Relaxed point defects in CuPS2 (C2/c)

Each is one defect in a periodic cell, named by the atoms that it adds and removes. Nearby atoms may have rearranged, and its site needn't be the most stable one. Unless it was free, the lattice is the bulk crystal's, which may come from another functional.

One interstitial P atom (Cu20P21S40, charge +2, atomic moments summing to 0.7 μB), loosely relaxed in r2SCAN+rVV10:
81
Lattice="-9.0285 -3.4573 5.6353 4.8361 -3.4573 11.3557 -7.631 10.3718 -0.0284" pbc="T T T"
P -5.555 4.556 1.326
P -2.98 0.787 1.781
Cu -3.26 4.335 1.793
S -9.87 5.921 2.701
S -2.166 2.425 2.786
S -6.892 4.337 2.917
S -6.765 7.914 2.93
S -2.253 -0.879 2.998
Cu -5.931 -0.855 3.986
P -5.921 2.597 3.956
Cu -5.997 6.116 4.111
Cu -3.76 2.63 4.447
Cu -11.368 6.053 4.429
P -3.789 -0.938 4.534
P -3.847 6.009 4.585
S -10.531 0.978 5.531
S -14.959 6.188 5.496
S -2.955 -2.501 5.585
S 0.328 -0.739 5.555
S -7.32 2.659 5.601
S -2.933 4.444 5.553
S -7.421 -0.945 5.718
S -3.113 0.774 5.734
S -10.751 4.205 5.71
S -7.491 5.909 5.798
P -6.577 -2.527 6.738
P -6.572 4.339 6.799
Cu -14.327 4.421 6.817
Cu -6.645 7.771 6.783
Cu -6.661 0.844 6.885
Cu -4.456 -2.598 7.295
Cu -4.424 4.302 7.287
P -12.189 4.393 7.333
P -4.519 0.906 7.398
P -4.505 7.798 7.366
S -0.396 0.74 8.332
S -8.009 -2.661 8.371
S -0.68 -2.667 8.391
S -3.61 2.463 8.387
S -8.01 4.201 8.408
S -11.278 5.921 8.355
S -11.473 2.683 8.538
S -3.774 -0.786 8.58
S -8.197 0.968 8.583
S -3.758 6.13 8.566
P 0.223 -1.098 9.228
P -7.27 -4.336 9.562
P -7.271 2.505 9.582
Cu -7.334 -0.856 9.664
Cu -7.35 6.039 9.662
Cu 2.41 -0.889 10.031
Cu -5.136 -4.291 10.118
Cu -5.135 2.547 10.099
P -5.203 -0.917 10.208
P -5.196 5.985 10.196
S -4.309 -2.482 11.216
S -1.064 -0.66 11.176
S -8.7 2.723 11.224
S -4.372 4.384 11.184
S -8.852 -0.932 11.384
S -4.48 0.749 11.425
S -12.118 4.246 11.379
S -1.17 -4.395 11.457
S 3.275 -2.805 11.479
S -1.325 2.606 11.475
P 0.993 -0.735 11.734
P -7.962 -2.505 12.349
P -7.943 4.371 12.437
Cu -8.072 0.884 12.511
Cu -0.317 -2.595 12.561
Cu -5.834 -2.583 12.914
Cu -5.805 4.312 12.964
P -5.936 0.915 13.05
S -5.067 -4.426 14.046
S -9.404 4.232 14.028
S -1.875 -2.428 14.239
S -5.22 -0.794 14.252
S -9.551 0.949 14.27
P -8.667 2.541 15.24
Cu -8.809 -0.934 15.387
P -6.642 -0.935 15.879

Cu in place of one S atom (Cu21P20S39, charge +1), relaxed in r2SCAN+rVV10:
80
Lattice="-9.0285 -3.4573 5.6353 4.8361 -3.4573 11.3557 -7.631 10.3718 -0.0284" pbc="T T T"
P -5.24 4.384 1.104
Cu -3.102 4.331 1.628
P -3.146 0.938 1.687
S -2.207 2.491 2.662
S -6.681 4.238 2.727
S -9.899 5.958 2.724
S -2.399 -0.761 2.87
S -6.796 7.901 2.931
P -5.895 2.556 3.887
Cu -5.954 -0.863 4.01
Cu -5.996 6.046 4.017
Cu -3.742 2.677 4.332
P -3.807 -0.851 4.501
P -3.856 6.004 4.545
Cu -11.396 6.11 4.495
S -10.641 0.977 5.524
S -2.973 4.427 5.542
S -15.009 6.129 5.507
S -2.879 -2.373 5.587
S 0.33 -0.755 5.591
S -3.11 0.868 5.633
S -7.271 2.658 5.58
S -7.453 -0.973 5.738
S -10.748 4.234 5.742
S -7.443 5.925 5.781
P -6.637 -2.581 6.72
Cu -6.616 0.831 6.849
Cu -14.324 4.326 6.831
P -6.576 4.346 6.792
Cu -6.708 7.78 6.888
Cu -4.497 -2.93 6.975
P -4.431 0.795 7.331
Cu -4.422 4.328 7.297
P -12.18 4.36 7.376
P -4.552 7.829 7.41
S -7.988 -2.668 8.4
S -0.428 0.813 8.406
S -3.691 2.422 8.362
S -8.022 4.211 8.393
S -11.269 5.934 8.373
Cu -3.61 -0.969 8.488
S -0.675 -2.425 8.606
S -8.133 0.967 8.578
S -11.439 2.678 8.566
S -3.803 6.137 8.578
P -7.269 -4.378 9.578
P 0.285 -0.885 9.597
P -7.269 2.527 9.599
Cu -7.249 -0.858 9.672
Cu -7.416 6.078 9.652
Cu -5.13 -4.318 10.14
Cu 2.433 -0.847 10.115
Cu -5.126 2.558 10.131
P -5.101 -0.949 10.213
P -5.265 6.016 10.175
S -1.131 -0.752 11.234
S -8.725 2.685 11.211
S -4.392 4.439 11.184
S -4.393 -2.539 11.321
S 3.107 -2.685 11.411
S -8.765 -0.956 11.389
S -4.458 0.745 11.445
S -1.254 2.504 11.442
S -12.16 4.219 11.391
S -8.874 5.937 11.414
P -7.982 -2.543 12.435
P -7.99 4.361 12.416
Cu -0.459 -2.59 12.527
Cu -8.041 0.878 12.512
Cu -5.853 4.321 12.935
Cu -5.866 -2.613 13.082
P -5.91 0.921 13.058
S -9.432 4.24 14.044
S -5.019 -4.465 14.083
S -9.549 0.997 14.231
S -1.945 -2.48 14.274
S -5.183 -0.752 14.288
P -8.698 2.567 15.253
Cu -8.79 -0.843 15.353
P -6.652 -0.893 15.875

Cu in place of one S atom (Cu21P20S39, charge -1), relaxed in r2SCAN+rVV10:
80
Lattice="-9.0285 -3.4573 5.6353 4.8361 -3.4573 11.3557 -7.631 10.3718 -0.0284" pbc="T T T"
P -5.264 4.392 1.104
Cu -3.133 4.351 1.632
P -3.149 0.935 1.662
S -2.207 2.501 2.609
S -6.704 4.261 2.713
S -9.9 5.949 2.725
S -2.394 -0.766 2.817
S -6.78 7.923 2.953
P -5.912 2.581 3.88
Cu -5.935 -0.84 4.032
Cu -6.006 6.056 4.035
Cu -3.769 2.679 4.288
P -3.771 -0.838 4.48
Cu -11.397 6.107 4.479
P -3.867 5.999 4.56
S -2.859 -2.39 5.521
S -3.021 0.884 5.504
S -10.67 0.994 5.531
S -7.317 2.707 5.531
S -2.976 4.413 5.516
S -14.982 6.16 5.525
S 0.335 -0.756 5.602
S -7.468 -0.964 5.74
S -10.778 4.244 5.741
S -7.48 5.942 5.782
P -6.595 -2.532 6.735
Cu -6.561 0.882 6.757
Cu -14.331 4.349 6.838
P -6.573 4.356 6.754
Cu -6.7 7.777 6.886
Cu -4.446 -2.786 7.03
P -4.382 0.788 7.188
Cu -4.437 4.273 7.28
P -12.194 4.406 7.391
P -4.557 7.81 7.426
S -3.604 2.414 8.306
S -7.958 -2.652 8.424
S -0.506 0.768 8.43
S -7.995 4.178 8.38
S -11.283 5.975 8.383
S -0.622 -2.473 8.628
Cu -3.834 -0.761 8.566
S -8.01 0.907 8.568
S -11.463 2.708 8.566
S -3.811 6.102 8.557
P -7.244 -4.355 9.609
P 0.26 -0.891 9.616
P -7.198 2.492 9.57
Cu -7.391 6.03 9.659
Cu -7.255 -0.896 9.797
Cu 2.394 -0.834 10.134
Cu -5.055 2.525 10.073
Cu -5.109 -4.316 10.187
P -5.245 5.968 10.173
P -5.088 -1.021 10.311
S -1.164 -0.757 11.25
S -8.686 2.666 11.188
S -4.351 4.407 11.177
S 3.096 -2.699 11.39
S -8.861 -0.973 11.436
S -1.263 2.523 11.448
S -12.158 4.199 11.41
S -8.858 5.92 11.415
S -4.371 -2.609 11.471
S -4.468 0.704 11.458
P -7.967 4.338 12.4
Cu -0.466 -2.593 12.531
P -8.025 -2.533 12.481
Cu -8.039 0.857 12.503
Cu -5.834 4.3 12.913
P -5.911 0.914 13.049
Cu -5.935 -2.634 13.099
S -9.403 4.25 14.046
S -5.057 -4.497 14.128
S -9.559 1.014 14.233
S -1.95 -2.471 14.274
S -5.225 -0.766 14.289
Cu -8.82 -0.858 15.334
P -8.687 2.571 15.257
P -6.683 -0.882 15.873

Cu in place of one S atom (Cu21P20S39, charge -3), relaxed in r2SCAN+rVV10:
80
Lattice="-9.0285 -3.4573 5.6353 4.8361 -3.4573 11.3557 -7.631 10.3718 -0.0284" pbc="T T T"
P -5.231 4.37 1.064
Cu -3.104 4.312 1.588
P -3.124 0.922 1.688
S -2.202 2.5 2.633
S -6.657 4.252 2.694
S -9.987 5.955 2.789
S -2.386 -0.753 2.868
S -6.742 0.96 2.947
S -6.747 7.933 2.915
P -5.891 2.577 3.889
Cu -5.976 6.074 3.996
Cu -5.925 -0.907 4.074
Cu -3.749 2.663 4.329
P -3.773 -0.872 4.544
P -3.843 5.999 4.538
Cu -11.523 6.084 4.538
S -15.23 5.922 5.327
S -2.768 -2.427 5.487
S -10.605 0.976 5.512
S -7.332 2.78 5.497
S -2.967 4.423 5.528
S 0.35 -0.764 5.595
S -3.06 0.869 5.573
S -10.749 4.206 5.733
S -7.327 -0.968 5.846
S -7.439 5.979 5.761
P -6.541 4.388 6.733
Cu -6.653 1.011 6.81
Cu -14.294 4.397 6.78
Cu -4.325 -3.143 6.873
Cu -6.668 7.798 6.87
P -6.211 -2.18 7.147
P -4.457 0.968 7.25
Cu -4.41 4.326 7.306
P -12.177 4.398 7.369
P -4.541 7.819 7.413
Cu -4.764 -0.909 8.213
S -3.538 2.502 8.349
S -0.443 0.725 8.45
S -7.956 4.206 8.368
S -11.2 5.861 8.43
S -7.899 -2.617 8.49
S -11.466 2.645 8.535
S -0.564 -2.501 8.621
S -8.132 0.948 8.571
S -3.775 6.133 8.571
P -7.203 2.486 9.536
P -7.242 -4.323 9.578
P 0.311 -0.935 9.63
Cu -7.362 6.026 9.677
Cu -7.401 -0.745 9.957
Cu -5.058 2.522 10.057
Cu -5.116 -4.303 10.153
Cu 2.445 -0.877 10.172
P -5.224 5.979 10.198
P -5.21 -0.901 10.315
S -1.136 -0.791 11.241
S -8.669 2.693 11.179
S -4.427 4.385 11.219
S -4.357 -2.534 11.342
S 3.153 -2.717 11.434
S -4.409 0.742 11.433
S -1.217 2.508 11.438
S -12.141 4.212 11.397
S -8.842 5.923 11.423
S -9.036 -0.996 11.507
P -8.031 -2.515 12.443
Cu -7.965 0.849 12.385
Cu -0.437 -2.602 12.542
P -8.007 4.336 12.468
Cu -5.902 -2.591 13.002
P -5.879 0.938 13.004
Cu -5.872 4.326 12.974
S -5.077 -4.447 14.089
S -9.427 0.931 14.099
S -9.437 4.23 14.075
S -5.207 -0.767 14.247
Cu -8.788 -0.882 15.321
P -8.854 2.466 15.383
P -6.65 -0.903 15.862

Cu in place of one S atom (Cu21P20S39, charge -2, atomic moments summing to 0.6 μB), relaxed in r2SCAN+rVV10:
80
Lattice="-9.0285 -3.4573 5.6353 4.8361 -3.4573 11.3557 -7.631 10.3718 -0.0284" pbc="T T T"
P -5.234 4.373 1.071
Cu -3.105 4.313 1.596
P -3.124 0.921 1.677
S -2.206 2.494 2.634
S -6.663 4.254 2.694
S -9.925 5.937 2.732
S -2.373 -0.759 2.85
S -6.756 0.971 2.934
S -6.755 7.938 2.92
P -5.899 2.581 3.887
Cu -5.968 6.074 3.997
Cu -5.913 -0.874 4.051
Cu -3.755 2.657 4.329
P -3.76 -0.861 4.513
Cu -11.434 6.076 4.493
P -3.838 5.992 4.55
S -2.778 -2.429 5.47
S -10.615 0.973 5.513
S -7.355 2.787 5.486
S -2.968 4.411 5.535
S -15.016 6.051 5.462
S 0.338 -0.764 5.601
S -3.052 0.86 5.571
S -10.748 4.204 5.727
S -7.346 -0.93 5.821
S -7.43 5.98 5.762
P -6.553 4.381 6.739
Cu -6.667 1.033 6.801
Cu -14.291 4.337 6.798
Cu -4.336 -3.054 6.883
Cu -6.664 7.797 6.879
P -6.307 -2.164 7.111
P -4.476 0.946 7.218
Cu -4.417 4.304 7.307
P -12.171 4.33 7.375
P -4.533 7.819 7.419
Cu -4.735 -0.934 8.221
S -3.56 2.46 8.346
S -7.98 4.215 8.372
S -11.253 5.871 8.393
S -7.935 -2.614 8.483
S -0.451 0.728 8.455
S -0.569 -2.501 8.625
S -8.124 0.961 8.582
S -11.437 2.64 8.555
S -3.775 6.124 8.571
P -7.248 -4.333 9.599
P 0.306 -0.933 9.631
P -7.218 2.515 9.554
Cu -7.359 6.03 9.682
Cu -7.451 -0.773 9.937
Cu -5.073 2.54 10.061
Cu -5.118 -4.313 10.158
Cu 2.441 -0.871 10.158
P -5.218 5.975 10.193
P -5.267 -0.948 10.321
S -1.135 -0.786 11.247
S -8.677 2.688 11.2
S -4.363 4.396 11.194
S -4.367 -2.547 11.346
S 3.149 -2.711 11.422
S -4.457 0.722 11.406
S -1.244 2.496 11.433
S -12.135 4.208 11.399
S -8.841 5.917 11.429
S -9.035 -0.987 11.527
Cu -8.005 0.844 12.441
Cu -0.438 -2.602 12.539
P -8.039 -2.522 12.464
P -7.977 4.339 12.455
Cu -5.833 4.312 12.936
Cu -5.907 -2.609 13.016
P -5.892 0.917 13.003
S -5.058 -4.457 14.096
S -9.407 4.231 14.082
S -5.21 -0.776 14.244
S -9.484 0.966 14.168
Cu -8.793 -0.873 15.332
P -8.756 2.507 15.349
P -6.651 -0.906 15.857

Cu in place of one P atom (Cu21P19S40, charge -2), relaxed in r2SCAN+rVV10:
80
Lattice="-9.0285 -3.4573 5.6353 4.8361 -3.4573 11.3557 -7.631 10.3718 -0.0284" pbc="T T T"
P -5.232 4.365 1.072
Cu -3.1 4.333 1.598
P -3.166 0.941 1.693
S -2.251 2.504 2.673
S -6.671 4.234 2.699
S -9.928 6.007 2.816
S -2.406 -0.737 2.86
S -6.839 7.879 2.924
P -5.915 2.549 3.886
Cu -5.944 -0.846 4.042
Cu -5.994 6.038 4.004
Cu -3.784 2.592 4.385
P -3.788 -0.875 4.537
Cu -11.457 6.082 4.497
P -3.861 5.978 4.564
S -2.856 -2.447 5.478
S -10.637 0.998 5.506
S -7.341 2.701 5.527
S -3.01 4.375 5.541
S -15.029 6.142 5.511
S 0.383 -0.75 5.589
S -3.047 0.825 5.643
S -10.793 4.227 5.722
S -7.46 -0.988 5.762
S -7.458 5.946 5.764
P -6.555 -2.588 6.708
Cu -6.617 0.881 6.771
Cu -14.344 4.33 6.839
P -6.605 4.356 6.765
Cu -6.658 7.784 6.856
Cu -4.427 -2.648 7.143
P -4.482 0.847 7.333
Cu -4.476 4.267 7.312
P -12.2 4.387 7.385
P -4.526 7.817 7.416
S -7.886 -2.699 8.424
S -3.853 -0.813 8.362
S -0.465 0.755 8.389
S -3.63 2.438 8.381
S -8.069 4.222 8.363
S -11.293 5.95 8.35
S -0.555 -2.493 8.605
S -8.023 0.962 8.581
S -11.466 2.675 8.553
S -3.824 6.096 8.576
P -7.218 -4.451 9.579
P 0.274 -0.892 9.6
P -7.25 2.584 9.584
Cu -7.454 -0.911 9.666
Cu -7.387 6.037 9.682
Cu -5.11 -4.441 10.139
Cu 2.404 -0.829 10.137
Cu -5.147 2.692 10.1
P -5.246 6.005 10.211
Cu -4.868 -0.844 10.282
S -1.163 -0.765 11.233
S -8.706 2.68 11.209
S -4.34 4.48 11.236
S -4.463 -2.69 11.299
S 3.089 -2.65 11.419
S -1.216 2.502 11.419
S -12.118 4.142 11.404
S -8.878 5.925 11.419
S -8.721 -0.958 11.486
S -4.57 0.95 11.46
P -7.976 4.357 12.415
P -7.914 -2.565 12.504
Cu -0.474 -2.59 12.524
Cu -8.034 0.907 12.574
Cu -5.846 4.328 12.948
Cu -5.805 -2.594 13.044
P -5.885 1.016 13.031
S -5.036 -4.507 14.135
S -9.411 4.244 14.056
S -5.181 -0.744 14.236
S -9.602 0.996 14.236
S -1.963 -2.487 14.269
Cu -8.783 -0.879 15.29
P -8.725 2.541 15.269
P -6.636 -0.885 15.804

Cu in place of one P atom (Cu21P19S40, charge -1, atomic moments summing to 0.8 μB), relaxed in r2SCAN+rVV10:
80
Lattice="-9.0285 -3.4573 5.6353 4.8361 -3.4573 11.3557 -7.631 10.3718 -0.0284" pbc="T T T"
P -5.22 4.364 1.071
Cu -3.083 4.331 1.592
P -3.157 0.943 1.7
S -2.253 2.504 2.687
S -6.664 4.228 2.694
S -9.928 6.022 2.834
S -2.407 -0.734 2.878
S -6.807 7.878 2.927
P -5.91 2.546 3.888
Cu -5.954 -0.855 4.035
Cu -5.989 6.027 3.999
Cu -3.778 2.58 4.407
P -3.802 -0.886 4.543
P -3.853 5.964 4.546
Cu -11.457 6.082 4.511
S -2.874 -2.447 5.504
S -10.619 0.994 5.494
S -7.345 2.708 5.52
S -2.998 4.376 5.542
S -15.033 6.139 5.508
S 0.369 -0.753 5.586
S -3.082 0.802 5.698
S -10.772 4.226 5.721
S -7.469 -0.985 5.754
S -7.455 5.941 5.756
P -6.566 -2.587 6.698
Cu -6.643 0.886 6.768
Cu -14.34 4.322 6.822
P -6.598 4.355 6.76
Cu -6.67 7.781 6.845
Cu -4.44 -2.649 7.161
Cu -4.464 4.277 7.313
P -4.522 0.844 7.367
P -12.194 4.367 7.362
P -4.533 7.817 7.38
S -11.293 5.933 8.332
S -7.902 -2.709 8.412
S -3.907 -0.84 8.44
S -0.427 0.757 8.395
S -3.647 2.433 8.39
S -8.056 4.23 8.37
S -11.449 2.669 8.546
S -0.552 -2.491 8.6
S -8.061 0.985 8.561
S -3.823 6.121 8.569
P -7.222 -4.436 9.583
Cu -7.541 -0.897 9.624
P 0.299 -0.91 9.604
P -7.262 2.582 9.586
Cu -7.386 6.041 9.682
Cu -5.098 -4.417 10.14
Cu 2.44 -0.841 10.126
Cu -5.147 2.669 10.102
P -5.245 6.014 10.214
Cu -4.945 -0.857 10.375
S -1.139 -0.768 11.23
S -8.713 2.683 11.213
S -4.347 4.472 11.229
S -4.314 -2.707 11.273
S 3.105 -2.655 11.417
S -1.225 2.492 11.418
S -12.117 4.146 11.381
S -8.869 5.924 11.423
S -8.721 -0.942 11.489
S -4.564 0.961 11.501
P -7.973 4.358 12.422
P -7.931 -2.568 12.482
Cu -0.463 -2.593 12.525
Cu -8.04 0.921 12.576
Cu -5.767 -2.571 12.928
Cu -5.838 4.339 12.956
P -5.896 1.035 13.064
S -5.057 -4.458 14.067
S -9.416 4.24 14.054
S -5.178 -0.731 14.234
S -9.601 0.993 14.243
S -1.955 -2.489 14.265
Cu -8.78 -0.872 15.306
P -8.726 2.541 15.273
P -6.634 -0.888 15.813

P in place of one Cu atom (Cu19P21S40, charge +2), loosely relaxed in r2SCAN+rVV10:
80
Lattice="-9.0285 -3.4573 5.6353 4.8361 -3.4573 11.3557 -7.631 10.3718 -0.0284" pbc="T T T"
P -5.189 4.34 1.102
Cu -3.039 4.35 1.619
P -3.133 0.928 1.751
S -2.217 2.488 2.719
S -6.622 4.214 2.738
S -9.911 5.962 2.74
S -6.791 7.869 2.894
S -2.401 -0.821 3.027
Cu -6.012 -0.876 3.909
P -5.871 2.524 3.922
Cu -6.004 6.038 4.027
Cu -3.722 2.599 4.445
Cu -11.472 6.007 4.384
P -3.911 -0.737 4.548
P -3.87 6.037 4.555
S -15.118 6.019 5.383
S -10.589 0.969 5.516
S -2.949 4.464 5.502
S 0.305 -0.811 5.583
S -7.247 2.624 5.602
S -3.296 -2.54 5.668
S -10.765 4.212 5.686
S -7.515 5.912 5.739
S -7.317 -1.026 5.773
S -3.043 0.798 5.78
P -6.829 -2.787 6.637
Cu -14.411 4.25 6.739
P -6.579 4.379 6.754
Cu -6.662 7.729 6.841
Cu -6.524 0.785 6.967
P -12.276 4.266 7.186
Cu -4.441 4.429 7.237
P -4.683 -2.574 7.349
P -4.525 7.851 7.404
P -4.392 0.977 7.546
S -11.515 6.03 8.224
S -7.961 -2.683 8.415
S -0.355 0.763 8.362
S -3.626 2.674 8.39
S -8.002 4.233 8.386
S -11.456 2.79 8.524
S -0.541 -2.497 8.596
S -8.151 0.978 8.572
S -3.783 6.18 8.589
S -3.406 -0.395 8.872
P -7.304 -4.442 9.619
P 0.361 -0.935 9.585
Cu -7.175 -0.819 9.62
P -7.258 2.544 9.57
Cu -7.358 6.05 9.679
Cu 2.495 -0.868 10.144
Cu -5.123 2.634 10.141
Cu -5.176 -4.294 10.194
P -5.044 -0.826 10.21
P -5.228 6.028 10.218
S -4.273 -2.466 11.208
S -8.705 2.686 11.183
S -8.726 -1.011 11.318
S -1.032 -0.813 11.268
S -4.366 4.463 11.255
S -1.273 2.4 11.393
S -12.122 4.241 11.381
S -8.864 5.939 11.399
S 3.128 -2.678 11.474
S -4.473 0.834 11.501
P -7.926 -2.584 12.393
P -7.98 4.364 12.382
Cu -8.062 0.84 12.454
Cu -0.431 -2.633 12.567
Cu -5.792 -2.6 12.924
Cu -5.86 4.344 12.977
P -5.945 0.924 13.07
S -9.446 4.2 13.998
S -5.018 -4.423 14.062
S -9.618 0.905 14.14
S -5.187 -0.771 14.233
S -1.98 -2.463 14.263
P -8.746 2.465 15.114
Cu -8.785 -0.891 15.315
P -6.641 -0.96 15.823

P in place of one Cu atom (Cu19P21S40, charge +1, atomic moments summing to 0.6 μB), loosely relaxed in r2SCAN+rVV10:
80
Lattice="-9.0285 -3.4573 5.6353 4.8361 -3.4573 11.3557 -7.631 10.3718 -0.0284" pbc="T T T"
P -5.222 4.326 1.078
Cu -3.08 4.312 1.598
P -3.141 0.92 1.755
S -2.232 2.486 2.715
S -6.637 4.203 2.732
S -9.96 5.964 2.775
S -6.793 7.867 2.891
S -2.395 -0.811 3.023
P -5.871 2.525 3.924
Cu -5.989 -0.895 3.988
Cu -6.011 6.035 4.017
Cu -3.73 2.612 4.449
Cu -11.519 6.048 4.45
P -3.876 6.024 4.541
P -3.88 -0.791 4.588
S -15.238 6.003 5.343
S -10.603 0.961 5.513
S -2.95 4.465 5.509
S 0.345 -0.795 5.55
S -7.247 2.626 5.603
S -3.1 -2.512 5.683
S -10.814 4.189 5.686
S -7.528 5.912 5.729
S -7.336 -1.034 5.807
S -3.056 0.82 5.78
P -6.688 -2.817 6.614
Cu -14.455 4.245 6.694
P -6.586 4.386 6.745
Cu -6.672 7.74 6.813
Cu -6.523 0.777 6.959
P -12.322 4.229 7.191
Cu -4.455 4.458 7.226
P -4.538 7.857 7.381
P -4.296 -2.551 7.52
P -4.402 1.02 7.547
S -11.364 5.965 8.212
S -0.357 0.759 8.341
S -7.919 -2.707 8.371
S -3.646 2.726 8.387
S -8.006 4.229 8.384
S -11.497 2.722 8.504
S -0.542 -2.501 8.581
S -8.152 0.981 8.568
S -3.8 6.194 8.58
S -3.398 -0.269 8.925
P -7.264 -4.422 9.56
P 0.35 -0.935 9.571
Cu -7.174 -0.834 9.583
P -7.266 2.541 9.575
Cu -7.38 6.046 9.68
Cu -5.124 -4.303 10.119
Cu 2.479 -0.871 10.14
Cu -5.135 2.64 10.147
P -5.059 -0.807 10.218
P -5.248 6.038 10.215
S -4.291 -2.462 11.191
S -8.713 2.685 11.188
S -8.724 -1.004 11.3
S -1.052 -0.836 11.252
S -4.404 4.47 11.261
S -1.306 2.381 11.369
S -12.13 4.239 11.36
S -8.874 5.927 11.41
S 3.119 -2.678 11.472
S -4.493 0.844 11.521
P -7.918 -2.569 12.368
Cu -8.066 0.844 12.446
P -8.002 4.354 12.415
Cu -0.433 -2.64 12.56
Cu -5.792 -2.586 12.923
Cu -5.88 4.344 12.997
P -5.97 0.928 13.087
S -5.039 -4.418 14.05
S -9.464 4.214 14.024
S -9.591 0.915 14.136
S -5.202 -0.769 14.24
S -1.945 -2.492 14.284
P -8.817 2.481 15.21
Cu -8.802 -0.895 15.305
P -6.665 -0.967 15.824

One interstitial Cu atom (Cu41P40S80, charge +1), relaxed in r2SCAN+rVV10:
161
Lattice="-1.3975 13.829 5.6637 -10.426 -3.4573 11.2989 4.8361 -10.3718 11.3557" pbc="T T T"
S 0.847 -2.485 2.948
S -2.402 -0.77 2.916
P -3.847 -0.918 4.536
S -2.954 -2.478 5.541
S -2.963 4.434 5.537
S 0.3 -0.762 5.573
S -3.104 0.762 5.737
S 0.141 2.479 5.781
P 1.042 0.917 6.765
Cu 0.948 -2.6 6.859
Cu -4.446 -2.603 7.286
Cu -4.455 4.323 7.279
P -4.539 0.923 7.358
S -0.389 0.749 8.405
S -3.649 2.477 8.367
S -0.396 7.662 8.403
S -3.653 9.392 8.364
S -0.557 -2.491 8.61
S -3.801 -0.769 8.579
S -0.545 4.427 8.621
S -3.801 6.15 8.576
Cu -7.406 -0.864 9.643
P 0.382 -0.937 9.551
P -7.292 2.541 9.578
P 0.348 5.994 9.616
Cu 0.273 -4.318 9.706
Cu 0.251 2.581 9.706
Cu 0.244 9.494 9.691
Cu 2.492 -7.781 10.146
Cu -5.153 -4.406 10.073
Cu 2.501 -0.878 10.13
P -5.276 -0.842 10.148
Cu -5.15 2.591 10.108
Cu -5.148 9.506 10.11
P 2.411 -4.365 10.233
P -5.241 5.998 10.202
S 3.288 -5.934 11.231
S -4.536 -2.509 11.188
S -8.722 2.689 11.209
S -4.346 4.432 11.197
S -1.085 6.148 11.249
S -1.01 -0.742 11.282
S 3.133 -9.613 11.445
S -4.499 -6.173 11.414
S -1.222 -4.443 11.449
S 3.174 -2.691 11.437
S -8.88 -0.981 11.405
S -4.51 0.748 11.406
S -4.498 7.671 11.406
S -1.245 9.384 11.444
S -1.232 2.482 11.464
Cu -2.674 -2.028 12.208
P -8.031 -2.551 12.432
P -7.979 4.363 12.416
P -0.346 7.825 12.446
P -0.344 -6.027 12.461
Cu -8.081 0.855 12.508
P -0.316 0.964 12.487
Cu -8.072 7.764 12.523
Cu -0.312 -2.663 12.557
Cu -0.433 4.328 12.563
Cu -5.84 4.314 12.943
P -5.941 -6.009 13.037
Cu 1.796 -6.048 12.974
Cu -5.919 -2.586 13.024
Cu 1.814 0.881 12.998
P -5.929 7.812 13.035
P 1.694 -9.466 13.069
P 1.786 -2.561 13.092
P -5.953 0.917 13.052
P 1.709 4.372 13.076
S -5.042 -4.438 14.028
S -9.47 -2.699 14.043
S -5.04 2.472 14.032
S -9.42 4.214 14.04
S -5.033 9.383 14.03
S 2.588 -7.898 14.06
S -1.799 -6.17 14.062
S 2.624 -0.971 14.08
S -1.797 0.78 14.078
S -1.784 7.68 14.079
S -5.201 -7.68 14.238
S -9.573 0.97 14.249
S -5.192 6.141 14.241
S -1.951 -9.405 14.278
S 2.486 -4.233 14.291
S -1.937 -2.481 14.313
S -5.216 -0.759 14.253
S 2.458 2.707 14.292
S -1.946 4.442 14.291
S -9.582 7.879 14.254
P -8.697 -4.37 15.236
P -8.685 2.539 15.245
P -8.7 9.448 15.243
P -1.059 -7.846 15.277
Cu -8.786 -0.877 15.337
P -1.043 -0.854 15.294
Cu -8.775 6.036 15.346
P -1.043 6.006 15.28
Cu -1.136 -4.372 15.355
Cu -1.142 2.611 15.394
Cu 1.081 -7.778 15.788
Cu -6.556 -4.314 15.758
Cu 1.093 -0.857 15.8
Cu -6.545 2.582 15.769
P -6.646 -7.832 15.862
P 1.009 -4.367 15.889
P -6.653 -0.919 15.889
P 1.006 2.548 15.901
P -6.633 5.983 15.864
S -5.747 -9.387 16.866
S -2.496 -7.685 16.901
S -5.747 -2.483 16.868
S -2.485 -0.761 16.898
S 1.892 0.979 16.897
S -10.12 2.693 16.871
S -5.738 4.421 16.859
S -2.485 6.151 16.907
S -10.136 9.603 16.874
S -5.911 -6.148 17.061
S -2.634 -4.446 17.097
S 1.73 -2.692 17.1
S -5.907 0.755 17.079
S -2.651 2.477 17.117
S -10.273 5.931 17.085
P -1.753 -6.014 18.106
P -1.752 0.921 18.119
P -9.382 4.365 18.078
Cu -1.845 -9.519 18.193
Cu -1.849 -2.6 18.188
Cu -9.48 0.864 18.166
Cu -1.844 4.318 18.205
Cu -9.476 7.777 18.172
Cu -7.238 -9.503 18.616
Cu -7.25 -2.591 18.603
Cu 0.387 0.865 18.628
Cu -7.242 4.319 18.594
P -7.336 -6.002 18.697
P 0.29 -2.547 18.731
P -7.343 0.913 18.708
S -3.192 -6.154 19.73
S -6.437 -4.435 19.684
S -3.197 0.753 19.732
S -6.449 2.479 19.699
S -3.357 -9.384 19.925
S -6.583 -7.672 19.904
S -3.339 -2.484 19.936
S -6.596 -0.767 19.908
P -2.449 -0.921 20.937
Cu -2.543 -4.329 21.026
Cu -2.547 2.579 21.024
Cu -7.94 2.591 21.448
P -8.034 -0.912 21.53
S -7.155 -2.488 22.527
S -3.88 -0.776 22.571
S -7.29 0.755 22.74
S -4.032 -4.443 22.775
S -4.037 2.463 22.774
P -3.147 0.9 23.771
S -4.598 0.751 25.393
S -7.832 2.485 25.364
